Relaxed structures from a DFT study of interstitial Si at the Si core of the basal 30° Shockley partial in SiC (P63mc)

They can include metastable forms and reference structures, such as a clean host or a free molecule. Learned potentials proposed many of the starting structures, and made any amorphous part.

The defect in the dipole's cell (C448Si449, charge +1, net moment 1 μB), relaxed in r2SCAN:
897
Lattice="19.1785 -20.1684 -0.681 18.2296 20.1684 0.7312 0 0 12.3107" pbc="T T T"
Si 11.866 0.265 0.042
C 19.047 -2.833 0.149
Si 20.809 -2.199 0.121
C 15.39 -0.33 0.078
C 17.273 -17.958 0.201
Si 20.837 -17.333 0.203
C 20.894 -5.354 0.239
Si 19.1 -4.73 0.224
C 24.464 -2.828 0.18
Si 15.485 -2.219 0.186
C 15.553 -15.435 0.287
C 20.887 -15.442 0.254
Si 19.114 -14.809 0.264
C 19.14 -12.914 0.293
C 24.501 -12.928 0.32
Si 15.585 -12.288 0.323
Si 20.925 -12.291 0.295
C 15.592 -10.404 0.323
C 20.931 -10.399 0.306
Si 17.368 -9.773 0.302
Si 22.713 -9.766 0.33
C 17.36 -7.88 0.283
C 22.705 -7.862 0.324
Si 15.58 -7.261 0.296
Si 20.915 -7.247 0.285
C 15.56 -5.376 0.267
Si 13.779 -4.756 0.307
Si 24.478 -4.734 0.286
C 13.738 -2.863 0.271
Si 10.248 -2.318 0.335
C 13.806 -12.904 0.359
C 10.257 -10.39 0.42
C 26.288 -10.407 0.396
Si 12.037 -9.773 0.371
C 12.033 -7.893 0.352
Si 10.253 -7.284 0.413
Si 26.288 -7.241 0.424
C 10.249 -5.413 0.418
C 26.288 -5.338 0.411
Si 28.075 -9.781 0.467
C 28.074 -7.871 0.501
Si 8.48 -4.784 0.494
C 8.486 -2.906 0.535
Si 26.257 -2.331 0.451
C 31.705 -5.371 0.631
Si 29.939 -4.735 0.6
Si 8.667 0.248 0.593
C 3.224 -2.845 0.674
Si 5.001 -2.221 0.654
C 30.079 -2.839 0.755
Si 31.84 -2.201 0.768
C 5.075 -0.327 0.753
Si 3.328 0.313 0.784
C 31.919 -0.303 0.874
Si 35.432 0.321 0.853
C 3.426 2.203 0.88
Si 7.05 2.787 0.942
Si 30.195 0.345 0.964
C 8.847 2.115 0.991
C 30.214 2.241 1.035
Si 33.745 2.846 0.969
C 7.09 4.684 1.001
Si 5.303 5.336 0.97
Si 7.112 7.856 1.049
Si 28.494 2.979 1.135
C 28.493 4.828 1.149
Si 10.697 5.295 1.125
Si 32.02 5.375 1.066
C 10.69 7.209 1.131
Si 26.712 5.424 1.218
C 26.709 7.298 1.216
Si 12.474 7.847 1.212
Si 28.489 7.907 1.161
C 12.47 9.745 1.228
Si 24.927 10.402 1.22
C 24.93 12.282 1.219
C 25.016 2.214 1.26
Si 23.226 2.856 1.335
C 12.496 4.683 1.258
C 17.863 4.726 1.348
C 23.188 4.744 1.298
Si 16.074 5.349 1.323
Si 21.404 5.371 1.326
C 16.052 7.244 1.284
C 21.386 7.262 1.3
Si 17.828 7.875 1.301
Si 23.154 7.899 1.272
C 17.82 9.764 1.293
C 23.151 9.777 1.259
Si 14.255 10.382 1.27
Si 19.599 10.399 1.29
C 14.267 12.281 1.296
C 19.608 12.292 1.301
Si 12.491 12.905 1.269
Si 17.834 12.913 1.315
Si 23.161 12.91 1.268
C 23.177 14.792 1.302
Si 21.415 15.431 1.342
Si 25.092 0.313 1.383
C 14.337 2.189 1.414
C 19.701 2.216 1.404
Si 12.521 2.785 1.35
Si 17.91 2.839 1.411
C 17.862 14.802 1.351
Si 16.094 15.434 1.358
C 16.147 17.332 1.424
Si 17.935 17.963 1.432
C 23.359 -0.314 1.472
Si 19.796 0.323 1.51
C 18.011 19.858 1.507
C 18.052 -0.321 1.558
Si 14.445 0.298 1.591
C 19.933 -17.959 1.729
Si 18.171 -17.329 1.748
C 16.388 -2.846 1.724
C 21.731 -2.828 1.68
Si 18.141 -2.21 1.674
Si 23.498 -2.199 1.678
C 12.658 -0.352 1.689
C 18.216 -15.44 1.798
Si 16.448 -14.805 1.826
Si 21.793 -14.817 1.803
C 21.818 -12.918 1.833
Si 18.252 -12.291 1.836
C 18.259 -10.403 1.84
Si 20.037 -9.77 1.84
C 14.693 -7.881 1.843
C 20.029 -7.873 1.825
Si 18.245 -7.255 1.814
C 18.222 -5.366 1.775
C 23.581 -5.344 1.827
Si 16.436 -4.74 1.787
Si 21.778 -4.726 1.773
Si 12.823 -2.234 1.802
C 16.471 -12.913 1.854
Si 12.926 -12.273 1.908
Si 23.605 -12.298 1.857
C 12.928 -10.397 1.902
C 23.608 -10.4 1.876
Si 14.702 -9.771 1.864
Si 25.392 -9.773 1.929
C 25.385 -7.864 1.946
Si 12.912 -7.266 1.879
Si 23.596 -7.243 1.872
C 12.892 -5.38 1.862
Si 11.112 -4.758 1.94
C 11.064 -2.832 1.948
Si 9.365 -9.772 1.968
C 9.363 -7.898 1.957
Si 7.591 -7.274 2.018
C 7.599 -5.4 2.043
Si 27.211 -4.706 1.969
C 27.244 -2.767 1.987
Si 28.976 -7.246 2.06
C 28.994 -5.338 2.093
Si 5.841 -4.749 2.106
Si 7.666 -2.258 2.118
Si 32.608 -4.732 2.195
C 5.878 -2.856 2.167
Si 2.355 -2.208 2.225
Si 29.101 -2.176 2.229
C 7.827 -0.367 2.196
C 32.688 -2.835 2.292
Si 34.469 -2.204 2.305
C 2.424 -0.313 2.302
Si 0.674 0.319 2.328
Si 6.027 0.287 2.281
C 34.542 -0.307 2.389
Si 32.791 0.332 2.432
Si 27.646 0.546 2.359
C 6.126 2.175 2.449
Si 4.345 2.819 2.436
C 29.282 -0.299 2.481
C 32.854 2.22 2.508
C 4.394 4.713 2.493
Si 9.779 2.726 2.621
Si 31.104 2.866 2.575
C 9.79 4.645 2.629
C 31.128 4.752 2.612
Si 8 5.307 2.565
C 8.008 7.219 2.593
C 27.624 2.365 2.69
Si 29.375 5.424 2.682
C 29.378 7.298 2.692
Si 9.794 7.843 2.662
C 9.79 9.748 2.694
C 25.816 9.779 2.749
Si 25.855 2.913 2.785
C 25.827 4.785 2.768
Si 13.393 5.327 2.799
Si 24.054 5.399 2.822
C 13.376 7.228 2.766
C 18.721 7.255 2.845
C 24.044 7.281 2.807
Si 15.154 7.863 2.813
Si 20.493 7.885 2.837
Si 25.818 7.909 2.761
C 15.148 9.755 2.814
C 20.488 9.77 2.825
Si 11.575 10.382 2.759
Si 16.929 10.392 2.832
Si 22.263 10.405 2.803
C 11.579 12.29 2.791
C 16.94 12.287 2.85
C 22.271 12.291 2.809
Si 15.164 12.908 2.844
Si 20.5 12.915 2.841
C 26.052 -0.268 2.94
C 11.605 2.135 2.893
C 22.356 2.226 2.891
Si 15.233 2.824 2.941
Si 20.57 2.85 2.926
C 15.188 4.713 2.862
C 20.526 4.736 2.876
Si 18.742 5.362 2.879
C 15.197 14.8 2.884
C 20.522 14.801 2.876
Si 18.757 15.435 2.9
Si 22.442 0.335 3.003
C 17.031 2.206 2.959
C 18.803 17.329 2.961
C 15.395 -0.335 3.12
C 20.696 -0.311 3.06
Si 17.137 0.312 3.071
C 19.043 -2.834 3.225
Si 15.482 -2.223 3.248
Si 20.804 -2.2 3.194
C 17.275 -17.956 3.281
Si 20.839 -17.333 3.279
C 20.888 -15.443 3.332
Si 19.115 -14.81 3.342
C 15.559 -5.377 3.34
C 20.891 -5.356 3.317
Si 19.098 -4.731 3.301
C 13.737 -2.868 3.326
C 24.448 -2.795 3.259
Si 11.788 0.254 3.291
C 15.554 -15.434 3.366
C 13.807 -12.903 3.437
C 19.14 -12.914 3.371
C 24.499 -12.925 3.398
Si 15.586 -12.288 3.4
Si 20.925 -12.292 3.373
C 15.592 -10.404 3.398
C 20.93 -10.4 3.383
Si 12.038 -9.773 3.447
Si 17.368 -9.773 3.378
Si 22.712 -9.769 3.408
C 12.034 -7.892 3.429
C 17.36 -7.881 3.358
C 22.702 -7.867 3.404
Si 15.58 -7.262 3.372
Si 20.914 -7.249 3.363
Si 13.779 -4.758 3.379
Si 24.478 -4.704 3.366
Si 26.236 -2.128 3.36
C 10.257 -10.387 3.498
C 26.289 -10.409 3.477
Si 28.073 -9.778 3.544
Si 10.253 -7.285 3.481
Si 26.284 -7.231 3.496
C 10.248 -5.416 3.489
C 26.281 -5.32 3.476
C 28.069 -7.864 3.578
Si 8.477 -4.79 3.583
C 8.474 -2.917 3.646
Si 10.227 -2.316 3.596
C 31.685 -5.356 3.705
Si 29.91 -4.71 3.67
C 3.225 -2.844 3.746
Si 5.003 -2.221 3.724
C 29.962 -2.811 3.766
Si 31.776 -2.191 3.82
C 5.085 -0.326 3.796
Si 3.333 0.312 3.842
Si 8.592 0.263 3.842
Si 35.436 0.322 3.936
C 31.871 -0.294 3.955
Si 30.117 0.355 4.028
C 3.429 2.202 3.955
Si 7.036 2.802 4.027
Si 33.747 2.848 4.05
Si 5.3 5.341 4.049
C 8.812 2.139 4.088
C 30.207 2.242 4.112
C 7.082 4.695 4.081
Si 32.022 5.377 4.145
Si 7.111 7.855 4.128
C 10.216 -0.507 4.158
Si 28.48 2.939 4.215
C 28.487 4.809 4.227
Si 10.699 5.295 4.2
C 10.691 7.209 4.208
Si 28.488 7.912 4.238
C 24.991 2.27 4.341
C 12.502 4.687 4.33
Si 26.714 5.426 4.29
C 26.71 7.3 4.29
Si 12.474 7.848 4.29
Si 23.152 7.902 4.348
C 12.468 9.749 4.306
C 23.151 9.779 4.335
Si 14.252 10.385 4.347
Si 24.927 10.403 4.296
C 24.931 12.283 4.295
Si 12.48 12.915 4.346
Si 23.161 12.911 4.343
Si 25.091 0.384 4.436
Si 12.534 2.795 4.422
Si 23.213 2.875 4.409
C 17.86 4.726 4.425
C 23.178 4.758 4.375
Si 16.071 5.348 4.4
Si 21.399 5.379 4.402
C 16.051 7.244 4.362
C 21.383 7.268 4.377
Si 17.826 7.876 4.379
C 17.82 9.764 4.371
Si 19.598 10.4 4.367
C 14.26 12.287 4.373
C 19.608 12.292 4.379
Si 17.834 12.913 4.394
C 17.863 14.802 4.431
C 23.178 14.793 4.375
Si 16.096 15.435 4.439
Si 21.415 15.432 4.418
C 23.347 -0.284 4.543
C 14.354 2.191 4.486
C 19.694 2.218 4.478
Si 17.905 2.838 4.487
C 16.155 17.33 4.512
Si 17.939 17.963 4.516
C 18.027 -0.32 4.632
Si 19.776 0.323 4.58
C 18.013 19.859 4.59
Si 18.124 -2.209 4.746
Si 23.482 -2.171 4.737
C 12.844 -0.367 4.745
Si 14.531 0.297 4.653
C 19.937 -17.96 4.807
Si 18.172 -17.329 4.827
Si 21.774 -4.72 4.847
C 16.371 -2.844 4.799
C 21.717 -2.82 4.753
C 18.217 -15.44 4.877
Si 16.448 -14.805 4.905
Si 21.79 -14.812 4.881
C 16.47 -12.912 4.932
C 21.817 -12.915 4.911
Si 18.251 -12.291 4.914
Si 23.605 -12.297 4.935
C 18.258 -10.403 4.918
Si 14.707 -9.777 4.942
Si 20.036 -9.771 4.918
C 14.705 -7.894 4.921
C 20.026 -7.874 4.902
Si 18.242 -7.255 4.891
Si 23.593 -7.238 4.946
C 12.927 -5.419 4.94
C 18.216 -5.366 4.851
C 23.576 -5.338 4.897
Si 16.429 -4.739 4.864
C 27.202 -2.733 4.928
Si 12.87 -2.261 4.876
Si 12.925 -12.272 4.985
C 12.929 -10.396 4.98
C 23.609 -10.4 4.955
Si 9.367 -9.767 5.046
Si 25.392 -9.767 5.006
C 9.366 -7.889 5.036
C 25.384 -7.854 5.021
Si 12.93 -7.286 4.957
Si 11.153 -4.837 5.014
Si 27.189 -4.667 5.019
C 11.165 -3.009 5.018
Si 7.59 -7.276 5.097
Si 28.968 -7.231 5.136
C 7.592 -5.404 5.124
C 28.975 -5.323 5.165
Si 5.831 -4.755 5.185
C 5.846 -2.869 5.247
Si 7.603 -2.251 5.2
Si 32.592 -4.726 5.268
C 32.646 -2.83 5.348
Si 2.363 -2.208 5.304
Si 29.031 -2.149 5.276
C 7.615 -0.357 5.297
Si 34.447 -2.202 5.372
C 2.444 -0.313 5.379
Si 0.683 0.318 5.406
Si 5.93 0.303 5.373
C 29.165 -0.261 5.529
C 34.532 -0.306 5.46
Si 32.78 0.331 5.494
C 6.102 2.189 5.53
Si 4.335 2.831 5.516
C 32.85 2.221 5.583
Si 31.1 2.867 5.644
C 4.388 4.721 5.572
Si 8.002 5.308 5.642
Si 9.798 2.739 5.688
C 9.796 4.652 5.706
C 31.126 4.753 5.688
Si 29.373 5.427 5.75
C 8.008 7.221 5.672
Si 9.794 7.845 5.74
C 27.583 2.389 5.753
Si 25.829 2.965 5.844
C 25.821 4.822 5.842
C 13.374 7.227 5.844
C 29.377 7.3 5.766
Si 25.817 7.911 5.838
C 9.789 9.753 5.772
C 25.817 9.783 5.826
Si 11.572 10.388 5.836
C 10.243 -0.516 5.897
C 15.187 4.712 5.943
Si 13.391 5.324 5.88
Si 24.045 5.416 5.897
C 18.719 7.257 5.922
C 24.04 7.294 5.884
Si 15.153 7.864 5.891
Si 20.49 7.89 5.914
C 15.146 9.757 5.891
C 20.487 9.773 5.903
Si 16.928 10.393 5.909
Si 22.263 10.406 5.881
C 11.572 12.298 5.869
C 16.936 12.29 5.927
C 22.272 12.293 5.886
Si 15.158 12.912 5.921
Si 20.5 12.916 5.918
C 25.931 -0.257 5.976
C 11.637 2.154 5.953
C 17.031 2.207 6.042
C 22.338 2.242 5.964
Si 15.23 2.823 6.022
Si 20.56 2.856 6.001
C 20.52 4.742 5.952
Si 18.738 5.365 5.955
C 15.186 14.805 5.96
C 20.525 14.802 5.954
Si 18.759 15.436 5.978
C 18.81 17.33 6.041
C 20.672 -0.309 6.126
Si 22.406 0.349 6.056
Si 27.584 0.57 6.1
C 15.389 -0.33 6.232
Si 11.867 0.265 6.198
Si 17.136 0.312 6.17
C 19.023 -2.836 6.293
C 24.408 -2.791 6.317
Si 15.484 -2.219 6.34
Si 20.772 -2.198 6.254
Si 26.186 -2.118 6.318
C 17.272 -17.957 6.357
Si 20.838 -17.332 6.359
C 15.552 -15.435 6.444
C 20.888 -15.442 6.411
Si 19.115 -14.809 6.42
C 19.141 -12.914 6.449
C 17.36 -7.88 6.438
Si 20.913 -7.249 6.439
C 15.559 -5.376 6.422
C 20.887 -5.357 6.39
Si 19.093 -4.731 6.376
Si 24.463 -4.698 6.436
C 13.738 -2.863 6.426
C 13.805 -12.904 6.515
C 24.502 -12.927 6.476
Si 15.585 -12.288 6.479
Si 20.925 -12.291 6.451
C 15.592 -10.404 6.479
C 20.93 -10.399 6.461
Si 12.037 -9.772 6.526
Si 17.368 -9.773 6.457
Si 22.712 -9.767 6.485
C 12.034 -7.892 6.508
C 22.702 -7.865 6.479
Si 15.58 -7.261 6.451
C 26.272 -5.297 6.544
Si 13.779 -4.756 6.463
Si 10.249 -2.318 6.49
C 10.258 -10.388 6.575
C 26.288 -10.403 6.554
Si 28.071 -9.77 6.621
Si 10.254 -7.284 6.569
Si 26.282 -7.213 6.569
C 10.25 -5.413 6.574
Si 8.48 -4.784 6.65
C 28.065 -7.854 6.655
Si 29.896 -4.696 6.738
C 8.487 -2.906 6.691
Si 8.667 0.248 6.748
C 31.674 -5.349 6.78
C 3.226 -2.845 6.83
C 29.928 -2.796 6.824
Si 5.002 -2.221 6.811
Si 31.754 -2.192 6.886
C 5.076 -0.327 6.909
Si 3.329 0.313 6.94
C 31.875 -0.296 7.016
Si 35.428 0.321 7.009
C 3.427 2.203 7.036
Si 30.136 0.348 7.081
C 8.848 2.115 7.146
Si 7.051 2.787 7.098
Si 33.743 2.846 7.125
Si 5.304 5.337 7.126
C 30.196 2.245 7.181
C 7.09 4.685 7.157
Si 32.018 5.375 7.223
Si 7.112 7.859 7.205
Si 28.476 2.982 7.276
C 28.488 4.834 7.302
Si 10.697 5.295 7.281
C 10.69 7.211 7.287
Si 28.488 7.91 7.317
Si 24.971 0.466 7.435
C 24.958 2.332 7.388
C 12.496 4.683 7.414
Si 26.708 5.434 7.369
C 16.052 7.246 7.439
C 26.708 7.306 7.371
Si 12.473 7.851 7.368
Si 23.15 7.905 7.427
C 12.466 9.753 7.382
C 17.82 9.766 7.449
C 23.15 9.781 7.414
Si 14.25 10.388 7.425
Si 19.598 10.401 7.445
Si 24.927 10.403 7.375
C 24.931 12.282 7.374
Si 12.475 12.922 7.423
Si 23.161 12.91 7.423
Si 12.521 2.785 7.506
Si 23.191 2.906 7.479
C 17.861 4.728 7.503
C 23.165 4.779 7.452
Si 16.073 5.35 7.478
Si 21.39 5.389 7.48
C 21.378 7.275 7.455
Si 17.826 7.878 7.456
C 14.255 12.291 7.45
C 19.607 12.293 7.456
Si 17.833 12.915 7.47
C 17.859 14.804 7.506
C 23.178 14.792 7.458
Si 16.09 15.437 7.513
Si 21.415 15.432 7.498
C 23.282 -0.277 7.606
C 14.338 2.189 7.57
C 19.699 2.22 7.56
Si 17.909 2.84 7.567
C 16.142 17.332 7.58
Si 17.932 17.964 7.588
C 18.048 -0.321 7.714
Si 14.447 0.298 7.747
Si 19.788 0.325 7.663
C 18.008 19.859 7.663
C 21.662 -2.823 7.809
Si 18.137 -2.21 7.829
Si 23.394 -2.17 7.765
C 12.66 -0.352 7.845
C 19.933 -17.959 7.884
Si 18.17 -17.328 7.903
C 18.221 -5.364 7.931
Si 16.435 -4.74 7.943
Si 21.764 -4.72 7.921
C 16.386 -2.847 7.881
C 27.168 -2.704 7.929
C 18.216 -15.439 7.954
Si 16.448 -14.805 7.982
Si 21.794 -14.815 7.958
C 16.471 -12.913 8.01
C 21.819 -12.915 7.988
Si 18.252 -12.29 7.992
Si 23.607 -12.294 8.012
C 18.259 -10.402 7.996
C 23.61 -10.394 8.032
Si 14.702 -9.771 8.02
Si 20.037 -9.769 7.996
C 14.694 -7.881 7.999
C 20.028 -7.871 7.981
Si 12.913 -7.266 8.035
Si 18.244 -7.254 7.97
Si 23.592 -7.234 8.021
C 12.893 -5.38 8.018
C 23.571 -5.339 7.972
Si 12.825 -2.234 7.959
Si 12.924 -12.273 8.064
C 12.928 -10.397 8.057
Si 9.365 -9.771 8.123
Si 25.394 -9.759 8.084
C 9.363 -7.897 8.113
C 25.388 -7.839 8.099
Si 11.113 -4.757 8.096
Si 27.175 -4.637 8.091
C 11.066 -2.832 8.104
Si 7.591 -7.274 8.174
Si 28.963 -7.221 8.213
C 7.6 -5.4 8.199
C 28.967 -5.305 8.241
Si 5.841 -4.749 8.262
Si 32.591 -4.727 8.341
C 5.879 -2.856 8.323
Si 7.666 -2.258 8.273
C 32.641 -2.828 8.416
Si 2.354 -2.208 8.38
Si 34.443 -2.202 8.444
Si 29.023 -2.146 8.368
C 7.827 -0.367 8.352
Si 6.027 0.287 8.437
Si 27.596 0.571 8.443
C 2.423 -0.313 8.457
C 34.525 -0.307 8.537
Si 0.673 0.319 8.482
C 29.24 -0.279 8.63
Si 32.769 0.329 8.574
C 6.126 2.175 8.605
Si 4.346 2.82 8.591
C 4.395 4.713 8.649
C 32.844 2.218 8.659
Si 31.092 2.86 8.721
Si 8.001 5.308 8.72
C 8.008 7.221 8.748
C 27.6 2.379 8.832
Si 9.779 2.726 8.776
C 9.79 4.645 8.784
C 31.123 4.748 8.766
Si 29.37 5.423 8.835
C 29.376 7.297 8.848
Si 9.793 7.848 8.817
C 9.788 9.756 8.848
C 25.88 -0.081 8.924
Si 25.834 2.942 8.922
C 25.82 4.806 8.924
C 13.376 7.229 8.919
Si 25.816 7.91 8.918
C 25.816 9.781 8.906
Si 11.57 10.391 8.913
C 11.569 12.303 8.947
Si 25.894 -1.961 9.035
C 11.605 2.135 9.049
C 22.35 2.245 9.05
C 15.189 4.713 9.018
C 20.521 4.742 9.032
Si 13.393 5.328 8.954
Si 18.738 5.365 9.035
Si 24.046 5.412 8.976
C 18.719 7.257 9.001
C 24.041 7.291 8.962
Si 15.154 7.865 8.967
Si 20.49 7.891 8.994
C 15.146 9.758 8.967
C 20.487 9.774 8.982
Si 16.928 10.394 8.987
Si 22.263 10.406 8.96
C 16.936 12.29 9.004
C 22.271 12.292 8.965
Si 15.159 12.913 8.998
Si 20.499 12.916 8.996
C 15.185 14.806 9.035
C 20.522 14.802 9.031
C 17.034 2.207 9.117
Si 15.234 2.824 9.097
Si 20.565 2.856 9.084
Si 18.756 15.435 9.054
C 18.803 17.329 9.115
C 20.685 -0.307 9.224
Si 17.141 0.312 9.23
Si 22.418 0.351 9.15
C 24.287 -2.796 9.32
C 15.399 -0.334 9.278
C 17.271 -17.957 9.433
Si 20.839 -17.333 9.434
C 19.039 -2.832 9.386
Si 15.485 -2.222 9.407
Si 20.796 -2.196 9.352
Si 11.788 0.254 9.446
C 15.553 -15.435 9.52
C 20.889 -15.442 9.487
Si 19.115 -14.809 9.497
C 19.141 -12.914 9.526
Si 20.926 -12.291 9.528
C 20.931 -10.398 9.539
Si 17.368 -9.773 9.534
C 17.361 -7.88 9.514
Si 15.581 -7.261 9.529
Si 20.914 -7.245 9.519
C 15.561 -5.376 9.497
C 20.891 -5.35 9.474
Si 13.78 -4.758 9.535
Si 19.097 -4.729 9.459
Si 24.463 -4.689 9.503
C 13.739 -2.867 9.484
C 13.806 -12.905 9.592
C 24.5 -12.923 9.553
Si 15.585 -12.288 9.555
C 15.592 -10.404 9.553
C 26.289 -10.403 9.63
Si 12.037 -9.773 9.602
Si 22.712 -9.765 9.563
C 12.033 -7.893 9.585
C 22.703 -7.862 9.557
Si 10.253 -7.286 9.637
C 10.248 -5.416 9.644
C 26.286 -5.255 9.639
C 10.257 -10.389 9.654
Si 28.071 -9.77 9.698
C 28.068 -7.853 9.733
Si 26.287 -7.2 9.651
Si 8.477 -4.79 9.738
Si 29.907 -4.717 9.818
C 8.474 -2.917 9.802
Si 10.228 -2.316 9.751
C 31.685 -5.357 9.857
C 3.225 -2.844 9.901
C 29.951 -2.815 9.916
Si 5.003 -2.221 9.879
Si 31.772 -2.193 9.964
C 5.085 -0.326 9.952
Si 3.332 0.312 9.996
Si 8.593 0.263 9.997
C 31.866 -0.298 10.106
Si 35.431 0.321 10.084
C 3.429 2.202 10.11
Si 30.111 0.344 10.176
C 8.812 2.139 10.243
Si 7.036 2.802 10.183
Si 33.743 2.846 10.2
C 7.082 4.695 10.236
Si 5.3 5.342 10.204
C 10.216 -0.507 10.313
C 30.2 2.233 10.266
Si 32.019 5.374 10.298
Si 7.112 7.858 10.282
Si 28.476 2.932 10.354
C 28.484 4.802 10.382
Si 10.698 5.295 10.355
Si 26.711 5.421 10.449
C 10.691 7.21 10.362
C 26.709 7.297 10.45
Si 12.474 7.848 10.443
Si 28.487 7.91 10.395
Si 25.046 0.436 10.533
C 24.988 2.297 10.502
C 12.502 4.687 10.485
C 23.176 4.765 10.532
C 16.052 7.244 10.517
C 21.382 7.27 10.532
Si 17.826 7.876 10.534
Si 23.152 7.902 10.505
C 12.468 9.749 10.457
C 17.82 9.765 10.526
C 23.15 9.779 10.492
Si 14.253 10.386 10.502
Si 19.598 10.4 10.524
Si 24.927 10.403 10.453
C 14.261 12.287 10.527
C 19.608 12.292 10.535
C 24.931 12.283 10.451
Si 12.481 12.915 10.501
Si 17.833 12.914 10.548
Si 23.161 12.911 10.499
C 23.178 14.793 10.53
C 14.354 2.191 10.642
C 19.699 2.218 10.64
Si 12.534 2.795 10.577
Si 17.908 2.837 10.646
Si 23.207 2.888 10.569
C 17.861 4.726 10.582
Si 16.072 5.348 10.556
Si 21.397 5.382 10.558
C 17.86 14.803 10.584
Si 16.091 15.435 10.589
Si 21.415 15.432 10.573
Si 27.056 -1.4 10.725
C 23.352 -0.282 10.707
Si 19.785 0.324 10.748
C 16.143 17.331 10.653
Si 17.933 17.963 10.664
C 18.009 19.859 10.741
C 18.035 -0.319 10.797
Si 14.532 0.298 10.809
C 21.732 -2.814 10.918
Si 18.134 -2.208 10.911
Si 23.5 -2.17 10.891
C 12.844 -0.367 10.901
C 19.936 -17.96 10.961
Si 18.171 -17.33 10.98
C 18.216 -15.44 11.031
Si 21.79 -14.812 11.037
Si 18.243 -7.254 11.048
C 18.219 -5.364 11.009
C 23.58 -5.331 11.05
Si 16.431 -4.738 11.022
Si 21.778 -4.716 11.005
C 16.378 -2.842 10.96
Si 12.87 -2.261 11.032
Si 16.448 -14.806 11.059
C 16.47 -12.913 11.087
C 21.817 -12.914 11.066
Si 12.925 -12.274 11.14
Si 18.252 -12.29 11.069
Si 23.606 -12.296 11.09
C 12.928 -10.397 11.135
C 18.258 -10.402 11.073
C 23.61 -10.396 11.109
Si 14.707 -9.777 11.097
Si 20.037 -9.769 11.074
C 14.705 -7.894 11.077
C 20.028 -7.872 11.059
Si 12.929 -7.286 11.112
Si 23.596 -7.235 11.098
C 12.927 -5.419 11.096
Si 9.366 -9.769 11.201
Si 25.394 -9.764 11.158
C 9.366 -7.89 11.191
C 25.389 -7.847 11.173
Si 11.153 -4.837 11.17
Si 27.25 -4.72 11.225
C 11.166 -3.008 11.173
Si 7.589 -7.276 11.253
Si 28.989 -7.256 11.294
C 7.591 -5.405 11.279
C 29.021 -5.369 11.328
Si 5.831 -4.755 11.34
Si 32.6 -4.732 11.42
C 5.845 -2.869 11.402
Si 7.603 -2.25 11.355
C 32.658 -2.833 11.497
Si 2.361 -2.209 11.457
Si 34.454 -2.204 11.521
C 7.615 -0.357 11.452
C 2.442 -0.313 11.533
Si 5.93 0.303 11.528
C 27.503 -2.925 11.557
Si 29.232 -2.235 11.565
C 34.537 -0.308 11.611
Si 0.681 0.318 11.559
Si 32.788 0.329 11.645
C 29.232 -0.293 11.735
C 6.102 2.189 11.685
C 32.85 2.218 11.736
Si 4.335 2.832 11.671
C 4.388 4.721 11.727
Si 9.798 2.739 11.843
Si 31.1 2.862 11.796
C 31.126 4.749 11.842
Si 8.002 5.309 11.797
C 8.008 7.221 11.825
C 27.606 2.372 11.912
C 9.796 4.652 11.861
Si 29.373 5.422 11.903
C 29.377 7.296 11.922
Si 9.794 7.845 11.893
C 9.79 9.752 11.924
C 26.056 -0.357 12.049
Si 25.846 2.932 12.017
C 25.825 4.795 12.009
Si 13.391 5.324 12.035
C 13.374 7.226 11.998
C 24.043 7.284 12.04
Si 15.154 7.862 12.045
Si 25.818 7.908 11.995
C 15.147 9.755 12.045
C 25.817 9.78 11.983
Si 11.578 10.379 11.991
Si 22.264 10.405 12.037
C 11.587 12.281 12.025
C 22.272 12.293 12.042
C 10.243 -0.516 12.052
C 11.636 2.154 12.108
C 22.356 2.23 12.129
C 15.187 4.712 12.099
C 20.527 4.737 12.109
Si 18.742 5.362 12.112
Si 24.052 5.404 12.056
C 18.721 7.255 12.078
Si 20.493 7.886 12.072
C 20.488 9.771 12.06
Si 16.929 10.392 12.065
C 16.939 12.288 12.082
Si 15.162 12.909 12.076
Si 20.5 12.916 12.074
C 15.192 14.802 12.114
C 20.524 14.802 12.109
Si 18.758 15.436 12.131
Si 22.444 0.339 12.234
C 17.031 2.207 12.198
Si 15.23 2.823 12.178
Si 20.57 2.851 12.163
C 18.806 17.33 12.192
C 20.702 -0.31 12.298
Si 17.137 0.313 12.328
Si 27.664 0.586 12.319
